Relaxed structures from a DFT study of the etch step (*Si)(*SiH)2Si(OH) + H2O(g) → (*SiH)2Si(OH)2 + *SiH (H2O breaking the Si-Si back bond) on Si(110), with one H on each top Si atom

They can include metastable forms, forms that only their symmetry keeps from distorting, and reference structures, such as a clean host or a free molecule. Many lattices were held, and may come from another functional. Learned potentials proposed many of the starting structures, and made any amorphous part.

A slab (26 H, 2 O and 60 Si atoms), relaxed in r2SCAN+rVV10 with the first 24 atoms held:
88
Lattice="11.531 0 0 0 10.8715 0 0 0 27.5" pbc="T T F"
H 0 0.874 6
H 3.844 0.874 6
H 7.687 0.874 6
H 1.922 3.203 6
H 5.766 3.203 6
H 9.609 3.203 6
H 0 6.309 6
H 3.844 6.309 6
H 7.687 6.309 6
H 1.922 8.639 6
H 5.766 8.639 6
H 9.609 8.639 6
Si 0 0 7.214
Si 3.844 0 7.214
Si 7.687 0 7.214
Si 1.922 4.077 7.214
Si 5.766 4.077 7.214
Si 9.609 4.077 7.214
Si 0 5.436 7.214
Si 3.844 5.436 7.214
Si 7.687 5.436 7.214
Si 1.922 9.513 7.214
Si 5.766 9.513 7.214
Si 9.609 9.513 7.214
Si 3.844 1.358 9.126
Si 7.688 1.358 9.127
Si 11.529 1.358 9.127
Si 1.921 2.715 9.126
Si 5.765 2.715 9.122
Si 9.609 2.717 9.125
Si 0 6.796 9.126
Si 3.843 6.799 9.123
Si 7.688 6.798 9.124
Si 1.92 8.155 9.127
Si 5.766 8.154 9.126
Si 9.61 8.154 9.127
Si 7.689 0 11.047
Si 1.921 4.079 11.041
Si 5.765 4.084 11.031
Si 9.608 4.079 11.039
Si -0.001 5.436 11.044
Si 3.842 5.438 11.037
Si 7.687 5.437 11.039
Si 1.919 9.515 11.044
Si 5.769 9.511 11.045
Si 9.606 9.506 11.05
Si 3.845 10.868 11.042
Si 11.526 10.87 11.046
Si 3.85 1.371 12.949
Si 7.69 1.365 12.962
Si 11.528 1.366 12.959
Si 1.922 2.721 12.959
Si 5.773 2.733 12.952
Si 9.608 2.729 12.96
Si 3.843 6.8 12.953
Si 7.68 6.766 12.975
Si 11.53 6.791 12.966
Si 5.771 8.146 12.962
Si 9.6 8.138 12.965
Si 1.919 8.154 12.959
Si 3.849 10.857 14.845
Si 1.924 4.091 14.865
Si 5.761 4.084 14.88
Si 9.61 4.084 14.881
Si -0.001 5.426 14.878
Si 3.843 5.437 14.862
Si 7.687 5.426 14.92
Si 1.919 9.525 14.866
Si 5.775 9.519 14.867
Si 9.611 9.513 14.867
Si 7.696 10.863 14.869
Si 11.528 10.865 14.864
H 3.848 0.859 16.069
H 7.699 0.853 16.089
H 11.529 0.858 16.084
H 1.933 3.216 16.079
H 9.658 3.169 16.06
H 0.007 6.298 16.092
H 3.84 6.31 16.077
H 7.688 6.36 16.08
H 1.93 8.663 16.086
H 5.761 8.658 16.088
H 9.614 8.654 16.09
O 5.782 3.107 16.242
H 5.097 2.429 16.298
H 7.031 3.668 17.589
O 7.724 4.197 18.014
H 8.472 3.597 18.088

A slab (26 H, 2 O and 60 Si atoms), relaxed in r2SCAN+rVV10 with the first 24 atoms held:
88
Lattice="11.531 0 0 0 10.8715 0 0 0 27.5" pbc="T T F"
H 0 0.874 6
H 3.844 0.874 6
H 7.687 0.874 6
H 1.922 3.203 6
H 5.766 3.203 6
H 9.609 3.203 6
H 0 6.309 6
H 3.844 6.309 6
H 7.687 6.309 6
H 1.922 8.639 6
H 5.766 8.639 6
H 9.609 8.639 6
Si 0 0 7.214
Si 3.844 0 7.214
Si 7.687 0 7.214
Si 1.922 4.077 7.214
Si 5.766 4.077 7.214
Si 9.609 4.077 7.214
Si 0 5.436 7.214
Si 3.844 5.436 7.214
Si 7.687 5.436 7.214
Si 1.922 9.513 7.214
Si 5.766 9.513 7.214
Si 9.609 9.513 7.214
Si 0.001 1.36 9.128
Si 3.84 1.357 9.126
Si 7.691 1.357 9.126
Si 1.922 2.72 9.129
Si 5.765 2.707 9.105
Si 9.61 2.718 9.128
Si 0 6.793 9.126
Si 3.841 6.797 9.131
Si 7.689 6.798 9.13
Si 1.918 8.154 9.128
Si 5.765 8.152 9.125
Si 9.613 8.154 9.128
Si 1.925 4.081 11.047
Si 5.765 4.078 10.997
Si 9.607 4.081 11.045
Si 0 5.437 11.048
Si 7.685 5.434 11.048
Si 1.917 9.509 11.049
Si 5.765 9.513 11.04
Si 9.615 9.511 11.048
Si 3.839 10.865 11.042
Si 7.691 10.864 11.041
Si 0.001 0.008 11.052
Si 3.846 5.435 11.05
Si 5.764 2.683 12.866
Si 3.837 1.35 12.961
Si 0.001 1.386 12.963
Si 7.692 1.353 12.957
Si 1.936 2.73 12.969
Si 9.597 2.73 12.966
Si 0.001 6.787 12.974
Si 3.858 6.784 12.98
Si 7.676 6.787 12.974
Si 1.928 8.144 12.966
Si 9.607 8.145 12.965
Si 5.766 8.155 12.958
H 5.765 3.624 14.021
Si 0.002 0.009 14.856
Si 1.95 4.081 14.889
Si 9.582 4.087 14.882
Si 0.002 5.399 14.875
Si 1.916 9.53 14.866
Si 5.766 9.524 14.864
Si 9.618 9.532 14.864
Si 3.843 10.864 14.878
Si 7.689 10.864 14.871
Si 3.745 5.601 15.016
Si 7.781 5.601 15.006
H 3.256 6.65 15.969
H 8.272 6.651 15.961
H 0.001 0.868 16.08
H 3.849 0.867 16.087
H 7.686 0.866 16.083
H 1.93 3.197 16.093
H 9.595 3.203 16.088
Si 5.761 4.914 16.072
H -0.001 6.273 16.088
H 5.77 8.639 16.076
H 1.887 8.688 16.098
H 9.642 8.691 16.098
O 5.674 3.306 16.423
H 6.084 3.053 17.257
O 5.817 5.626 17.566
H 6.057 6.556 17.604

A slab (26 H, 2 O and 60 Si atoms), relaxed in r2SCAN+rVV10 with the first 24 atoms held:
88
Lattice="11.531 0 0 0 10.8715 0 0 0 27.5" pbc="T T F"
H 0 0.874 6
H 3.844 0.874 6
H 7.687 0.874 6
H 1.922 3.203 6
H 5.766 3.203 6
H 9.609 3.203 6
H 0 6.309 6
H 3.844 6.309 6
H 7.687 6.309 6
H 1.922 8.639 6
H 5.766 8.639 6
H 9.609 8.639 6
Si 0 0 7.214
Si 3.844 0 7.214
Si 7.687 0 7.214
Si 1.922 4.077 7.214
Si 5.766 4.077 7.214
Si 9.609 4.077 7.214
Si 0 5.436 7.214
Si 3.844 5.436 7.214
Si 7.687 5.436 7.214
Si 1.922 9.513 7.214
Si 5.766 9.513 7.214
Si 9.609 9.513 7.214
Si 0.001 1.359 9.126
Si 3.845 1.359 9.127
Si 7.687 1.358 9.127
Si 1.923 2.716 9.124
Si 5.766 2.717 9.124
Si 9.609 2.716 9.126
Si 0 6.796 9.124
Si 3.844 6.796 9.127
Si 7.687 6.797 9.124
Si 1.922 8.154 9.126
Si 5.765 8.154 9.126
Si 9.609 8.154 9.125
Si 3.845 0.001 11.046
Si 7.686 0.001 11.048
Si 1.923 4.079 11.038
Si 5.767 4.079 11.04
Si 9.607 4.077 11.042
Si 3.846 5.435 11.043
Si 7.686 5.437 11.04
Si 11.53 5.434 11.039
Si 1.924 9.512 11.044
Si 5.765 9.513 11.046
Si 9.608 9.515 11.04
Si 0 10.87 11.043
Si 1.921 2.711 12.949
Si 3.852 1.365 12.963
Si 7.682 1.362 12.966
Si 11.526 1.36 12.96
Si 5.768 2.733 12.966
Si 9.605 2.719 12.961
Si 3.85 6.786 12.967
Si 7.686 6.795 12.957
Si 11.529 6.797 12.953
Si 1.925 8.145 12.958
Si 5.766 8.155 12.967
Si 9.608 8.153 12.953
Si 1.911 4.101 14.838
Si 5.78 4.06 14.912
Si 9.6 4.088 14.869
Si 3.856 5.416 14.884
Si 7.682 5.435 14.869
Si 11.517 5.433 14.861
Si 1.922 9.515 14.861
Si 5.77 9.526 14.875
Si 9.606 9.517 14.863
Si -0.001 10.855 14.862
Si 3.841 10.86 14.865
Si 7.692 10.868 14.878
H 1.851 3.201 16.042
H 0.004 0.851 16.081
H 3.817 0.851 16.088
H 7.709 0.857 16.096
H 9.612 3.218 16.084
H 0.005 6.301 16.078
H 3.817 6.294 16.094
H 7.702 6.313 16.079
H 1.921 8.649 16.08
H 9.615 8.643 16.076
H 5.762 8.653 16.088
O 5.865 3.06 16.216
H 5.142 3.091 16.879
H 3.001 3.079 17.429
O 3.792 3.127 17.985
H 3.766 2.331 18.527

A slab (26 H, 2 O and 60 Si atoms), relaxed in r2SCAN+rVV10 with the first 24 atoms held:
88
Lattice="11.531 0 0 0 10.8715 0 0 0 27.5" pbc="T T F"
H 0 0.874 6
H 3.844 0.874 6
H 7.687 0.874 6
H 1.922 3.203 6
H 5.766 3.203 6
H 9.609 3.203 6
H 0 6.309 6
H 3.844 6.309 6
H 7.687 6.309 6
H 1.922 8.639 6
H 5.766 8.639 6
H 9.609 8.639 6
Si 0 0 7.214
Si 3.844 0 7.214
Si 7.687 0 7.214
Si 1.922 4.077 7.214
Si 5.766 4.077 7.214
Si 9.609 4.077 7.214
Si 0 5.436 7.214
Si 3.844 5.436 7.214
Si 7.687 5.436 7.214
Si 1.922 9.513 7.214
Si 5.766 9.513 7.214
Si 9.609 9.513 7.214
Si 3.844 1.359 9.125
Si 7.689 1.358 9.127
Si 11.529 1.358 9.127
Si 1.92 2.716 9.126
Si 5.766 2.715 9.122
Si 9.609 2.718 9.126
Si 0 6.796 9.126
Si 3.843 6.799 9.123
Si 7.689 6.796 9.127
Si 1.921 8.154 9.126
Si 5.767 8.154 9.125
Si 9.61 8.154 9.127
Si 1.92 4.081 11.04
Si 5.765 4.086 11.03
Si 9.61 4.079 11.04
Si -0.001 5.438 11.044
Si 3.842 5.439 11.038
Si 7.688 5.437 11.044
Si 1.919 9.514 11.043
Si 5.77 9.51 11.046
Si 3.845 10.866 11.039
Si 7.69 10.87 11.046
Si 11.527 10.87 11.045
Si 9.607 9.505 11.05
Si 3.846 1.371 12.945
Si 5.771 2.727 12.944
Si 7.692 1.365 12.959
Si 11.528 1.364 12.958
Si 1.92 2.722 12.957
Si 9.61 2.729 12.961
Si 3.843 6.802 12.954
Si 7.682 6.769 12.982
Si 11.53 6.79 12.969
Si 5.772 8.148 12.965
Si 9.602 8.14 12.97
Si 1.919 8.154 12.96
Si 3.848 10.859 14.841
Si 7.697 0.001 14.871
Si 1.921 4.09 14.865
Si 5.752 4.074 14.869
Si 9.612 4.067 14.892
Si 3.841 5.434 14.859
Si 7.687 5.406 14.913
Si 11.524 5.42 14.877
Si 1.919 9.526 14.867
Si 5.776 9.528 14.865
Si 9.61 9.52 14.87
Si 11.529 10.867 14.867
H 0.003 0.862 16.083
H 3.849 0.862 16.066
H 7.697 0.867 16.087
H 1.937 3.212 16.076
H 9.647 3.166 16.078
H 0.004 6.296 16.088
H 3.85 6.296 16.081
H 7.679 6.31 16.1
H 1.935 8.662 16.086
H 5.757 8.672 16.089
H 9.61 8.657 16.09
H 5.103 2.372 16.241
O 5.748 3.092 16.23
H 7.047 3.406 17.519
O 7.814 3.739 18.013
H 7.436 4.151 18.794

A slab (26 H, 2 O and 60 Si atoms), relaxed in r2SCAN+rVV10 with the first 24 atoms held:
88
Lattice="11.531 0 0 0 10.8715 0 0 0 27.5" pbc="T T F"
H 0 0.874 6
H 3.844 0.874 6
H 7.687 0.874 6
H 1.922 3.203 6
H 5.766 3.203 6
H 9.609 3.203 6
H 0 6.309 6
H 3.844 6.309 6
H 7.687 6.309 6
H 1.922 8.639 6
H 5.766 8.639 6
H 9.609 8.639 6
Si 0 0 7.214
Si 3.844 0 7.214
Si 7.687 0 7.214
Si 1.922 4.077 7.214
Si 5.766 4.077 7.214
Si 9.609 4.077 7.214
Si 0 5.436 7.214
Si 3.844 5.436 7.214
Si 7.687 5.436 7.214
Si 1.922 9.513 7.214
Si 5.766 9.513 7.214
Si 9.609 9.513 7.214
Si 0 1.361 9.125
Si 3.844 1.36 9.125
Si 7.687 1.36 9.124
Si 1.923 2.718 9.126
Si 5.765 2.718 9.128
Si 9.608 2.718 9.126
Si 0.001 6.795 9.124
Si 3.845 6.795 9.125
Si 7.686 6.795 9.126
Si 1.922 8.152 9.125
Si 5.766 8.154 9.128
Si 9.61 8.151 9.124
Si 0 0 11.041
Si 1.924 4.077 11.044
Si 5.765 4.079 11.048
Si 9.607 4.079 11.043
Si 0 5.432 11.039
Si 3.845 5.438 11.045
Si 7.684 5.438 11.045
Si 1.921 9.513 11.04
Si 5.765 9.514 11.046
Si 9.61 9.511 11.04
Si 3.843 10.87 11.04
Si 7.688 10.869 11.037
Si 3.839 1.349 12.962
Si 0 1.358 12.961
Si 7.692 1.355 12.953
Si 1.922 2.715 12.96
Si 5.764 2.705 12.963
Si 9.609 2.717 12.958
Si 0 6.787 12.956
Si 3.85 6.809 12.955
Si 7.678 6.804 12.959
Si 1.917 8.15 12.954
Si 9.612 8.146 12.953
Si 5.766 8.178 12.983
Si 1.92 4.085 14.867
Si 5.757 4.076 14.869
Si 9.604 4.085 14.867
Si 3.839 5.432 14.855
Si 7.681 5.426 14.861
Si 11.528 5.423 14.867
Si 1.918 9.509 14.863
Si 5.762 9.546 14.907
Si 9.615 9.51 14.859
Si 0.001 10.855 14.864
Si 3.824 10.866 14.879
Si 7.704 10.861 14.861
H 0 0.852 16.081
H 3.756 0.887 16.069
H 7.776 0.888 16.051
H 1.929 3.22 16.086
H 9.603 3.214 16.081
H 3.849 6.291 16.081
H 7.677 6.291 16.083
H 11.527 6.297 16.08
H 1.911 8.632 16.073
H 9.612 8.64 16.075
H 5.772 8.657 16.105
O 5.745 3.061 16.209
H 5.467 3.473 17.035
H 5.819 1.302 17.183
O 5.672 0.678 17.909
H 6.55 0.515 18.265

A slab (26 H, 2 O and 60 Si atoms), relaxed in r2SCAN+rVV10 with the first 24 atoms held:
88
Lattice="11.531 0 0 0 10.8715 0 0 0 27.5" pbc="T T F"
H 0 0.874 6
H 3.844 0.874 6
H 7.687 0.874 6
H 1.922 3.203 6
H 5.766 3.203 6
H 9.609 3.203 6
H 0 6.309 6
H 3.844 6.309 6
H 7.687 6.309 6
H 1.922 8.639 6
H 5.766 8.639 6
H 9.609 8.639 6
Si 0 0 7.214
Si 3.844 0 7.214
Si 7.687 0 7.214
Si 1.922 4.077 7.214
Si 5.766 4.077 7.214
Si 9.609 4.077 7.214
Si 0 5.436 7.214
Si 3.844 5.436 7.214
Si 7.687 5.436 7.214
Si 1.922 9.513 7.214
Si 5.766 9.513 7.214
Si 9.609 9.513 7.214
Si 3.844 1.359 9.125
Si 7.689 1.359 9.127
Si 11.529 1.358 9.127
Si 1.921 2.716 9.126
Si 5.766 2.716 9.122
Si 9.609 2.718 9.126
Si 0 6.796 9.126
Si 3.843 6.798 9.123
Si 7.688 6.796 9.126
Si 1.921 8.155 9.126
Si 5.767 8.154 9.125
Si 9.61 8.154 9.127
Si 7.69 0 11.046
Si 1.921 4.079 11.04
Si 5.765 4.085 11.032
Si 9.61 4.079 11.041
Si 0 5.438 11.044
Si 3.842 5.438 11.038
Si 7.688 5.437 11.043
Si 1.919 9.515 11.043
Si 5.77 9.511 11.045
Si 9.607 9.507 11.049
Si 3.846 10.868 11.041
Si 11.527 10.87 11.045
Si 3.847 1.37 12.948
Si 5.772 2.728 12.949
Si 7.692 1.364 12.961
Si 11.528 1.364 12.959
Si 1.92 2.721 12.958
Si 9.61 2.729 12.961
Si -0.001 6.791 12.967
Si 3.844 6.801 12.953
Si 7.682 6.773 12.977
Si 5.771 8.148 12.962
Si 9.604 8.141 12.967
Si 1.919 8.155 12.96
Si 3.848 10.858 14.844
Si 1.922 4.09 14.865
Si 5.758 4.079 14.874
Si 9.613 4.069 14.89
Si 3.842 5.435 14.86
Si 7.691 5.413 14.907
Si 11.525 5.422 14.877
Si 1.918 9.526 14.868
Si 5.776 9.525 14.865
Si 9.611 9.517 14.869
Si 7.697 10.868 14.871
Si 11.528 10.867 14.868
H 3.85 0.862 16.067
H 7.7 0.861 16.09
H 11.528 0.862 16.085
H 1.936 3.213 16.077
H 9.642 3.169 16.077
H 0.005 6.297 16.088
H 3.844 6.302 16.078
H 7.682 6.318 16.094
H 1.933 8.661 16.086
H 5.756 8.665 16.086
H 9.612 8.653 16.088
O 5.776 3.107 16.241
H 5.131 2.388 16.27
H 7.124 3.417 17.525
O 7.882 3.756 18.027
H 7.49 4.17 18.801

A slab (26 H, 2 O and 60 Si atoms), relaxed in r2SCAN+rVV10 with the first 24 atoms held:
88
Lattice="11.531 0 0 0 10.8715 0 0 0 27.5" pbc="T T F"
H 0 0.874 6
H 3.844 0.874 6
H 7.687 0.874 6
H 1.922 3.203 6
H 5.766 3.203 6
H 9.609 3.203 6
H 0 6.309 6
H 3.844 6.309 6
H 7.687 6.309 6
H 1.922 8.639 6
H 5.766 8.639 6
H 9.609 8.639 6
Si 0 0 7.214
Si 3.844 0 7.214
Si 7.687 0 7.214
Si 1.922 4.077 7.214
Si 5.766 4.077 7.214
Si 9.609 4.077 7.214
Si 0 5.436 7.214
Si 3.844 5.436 7.214
Si 7.687 5.436 7.214
Si 1.922 9.513 7.214
Si 5.766 9.513 7.214
Si 9.609 9.513 7.214
Si 0 1.36 9.126
Si 3.84 1.359 9.123
Si 7.691 1.358 9.124
Si 1.92 2.72 9.127
Si 5.766 2.71 9.111
Si 9.61 2.72 9.128
Si 0 6.793 9.127
Si 3.842 6.796 9.131
Si 7.689 6.796 9.131
Si 5.766 8.15 9.122
Si 1.919 8.154 9.128
Si 9.613 8.153 9.127
Si -0.001 0.007 11.049
Si 1.923 4.083 11.043
Si 5.765 4.087 11.006
Si 9.608 4.082 11.044
Si 1.914 9.509 11.049
Si 5.767 9.507 11.038
Si 9.616 9.506 11.049
Si 3.841 10.857 11.03
Si 7.692 10.859 11.033
Si 0 5.44 11.051
Si 3.843 5.44 11.055
Si 7.687 5.438 11.053
Si 3.835 1.345 12.942
Si 7.699 1.341 12.95
Si 5.769 2.668 12.861
Si -0.001 1.386 12.959
Si 1.935 2.728 12.96
Si 9.596 2.729 12.963
Si 0 6.788 12.98
Si 3.854 6.791 12.983
Si 7.675 6.784 12.983
Si 1.925 8.15 12.971
Si 9.604 8.146 12.971
Si 5.766 8.156 12.96
H 5.766 3.568 14.057
Si 11.529 0.017 14.858
Si 1.951 4.081 14.878
Si 9.575 4.077 14.884
Si 11.527 5.39 14.872
Si 1.912 9.541 14.87
Si 5.77 9.515 14.871
Si 9.619 9.535 14.87
Si 3.851 10.86 14.857
Si 7.687 10.863 14.871
Si 3.742 5.607 15.019
Si 7.789 5.606 15.022
H 3.223 6.647 15.967
H 8.303 6.651 15.963
H 3.868 0.888 16.057
H 7.671 0.884 16.071
H 11.528 0.88 16.078
H 5.355 2.721 16.063
H 1.937 3.193 16.081
H 9.598 3.19 16.086
Si 5.77 4.96 16.098
H 0.001 6.259 16.088
H 5.762 8.637 16.08
H 1.894 8.703 16.104
H 9.648 8.696 16.104
O 5.707 3.403 16.641
O 5.889 5.874 17.464
H 5.282 5.656 18.177

A slab (26 H, 2 O and 60 Si atoms), relaxed in r2SCAN+rVV10 with the first 24 atoms held:
88
Lattice="11.531 0 0 0 10.8715 0 0 0 27.5" pbc="T T F"
H 0 0.874 6
H 3.844 0.874 6
H 7.687 0.874 6
H 1.922 3.203 6
H 5.766 3.203 6
H 9.609 3.203 6
H 0 6.31 6
H 3.844 6.31 6
H 7.687 6.31 6
H 1.922 8.639 6
H 5.766 8.639 6
H 9.609 8.639 6
Si 0 0 7.214
Si 3.844 0 7.214
Si 7.687 0 7.214
Si 1.922 4.077 7.214
Si 5.766 4.077 7.214
Si 9.609 4.077 7.214
Si 0 5.436 7.214
Si 3.844 5.436 7.214
Si 7.687 5.436 7.214
Si 1.922 9.513 7.214
Si 5.766 9.513 7.214
Si 9.609 9.513 7.214
Si 0.001 1.36 9.127
Si 3.84 1.358 9.125
Si 7.691 1.358 9.125
Si 1.921 2.72 9.129
Si 5.765 2.708 9.106
Si 9.61 2.719 9.128
Si 0 6.794 9.128
Si 3.842 6.797 9.133
Si 7.689 6.797 9.132
Si 1.919 8.155 9.128
Si 5.765 8.151 9.123
Si 9.612 8.154 9.127
Si 1.924 4.083 11.045
Si 5.765 4.079 10.999
Si 9.607 4.083 11.043
Si 0 5.439 11.05
Si 1.917 9.508 11.05
Si 5.765 9.509 11.039
Si 9.616 9.508 11.049
Si 3.841 10.862 11.039
Si 7.691 10.859 11.035
Si 0.001 0.007 11.05
Si 3.846 5.436 11.054
Si 7.684 5.436 11.052
Si 7.692 1.348 12.948
Si 5.765 2.68 12.865
Si 3.838 1.348 12.955
Si 0.001 1.386 12.96
Si 1.937 2.727 12.963
Si 9.595 2.726 12.959
Si 3.857 6.788 12.984
Si 7.673 6.788 12.98
Si 11.53 6.786 12.978
Si 1.925 8.145 12.97
Si 9.604 8.146 12.97
Si 5.766 8.16 12.964
H 5.774 3.599 14.035
Si 0.001 0.013 14.855
Si 1.954 4.074 14.884
Si 9.577 4.079 14.876
Si 0.001 5.389 14.873
Si 1.915 9.536 14.866
Si 5.762 9.523 14.875
Si 9.617 9.537 14.868
Si 3.844 10.868 14.875
Si 7.684 10.864 14.864
Si 3.74 5.604 15.022
Si 7.801 5.621 15.025
H 3.223 6.649 15.968
H 8.331 6.662 15.959
H 0 0.873 16.078
H 3.844 0.877 16.081
H 7.684 0.877 16.074
H 1.933 3.192 16.089
H 9.589 3.192 16.082
Si 5.771 4.998 16.088
H 11.527 6.258 16.089
H 5.77 8.641 16.082
H 1.885 8.696 16.099
H 9.643 8.701 16.104
O 5.641 3.403 16.496
H 6.426 2.963 16.839
O 5.884 5.941 17.443
H 5.107 5.993 18.008
